Relaxed surfaces of N5Zr4Cs (R-3m)

Miller indices refer to the conventional cell with roughly a = 3.3 Å, c = 44.6 Å. A slab's termination, or an adsorbate's site, needn't be the most stable one. Unless it was free, the lattice is the bulk crystal's, which may come from another functional.

A (0001) slab (2 Cs, 10 N and 8 Zr atoms), relaxed in r2SCAN+rVV10:
20
Lattice="3.2957 0 0 0 5.7083 0 0 0 31.3216" pbc="T T F"
Cs 0 0.115 8.345
N 1.648 4.788 10.647
N 0 1.876 10.702
Zr 0 3.794 11.541
Zr 1.648 0.965 11.64
N 1.648 2.868 13.051
N 0 5.697 13.077
Zr 0 1.909 14.394
Zr 1.648 4.75 14.375
N 1.648 0.951 15.661
N 0 3.806 15.661
Zr 1.648 2.861 16.946
Zr 0 5.702 16.928
N 0 1.914 18.245
N 1.648 4.743 18.271
Zr 1.648 0.938 19.682
Zr 0 3.817 19.78
N 0 0.026 20.62
N 1.648 2.823 20.675
Cs 0 1.787 22.977
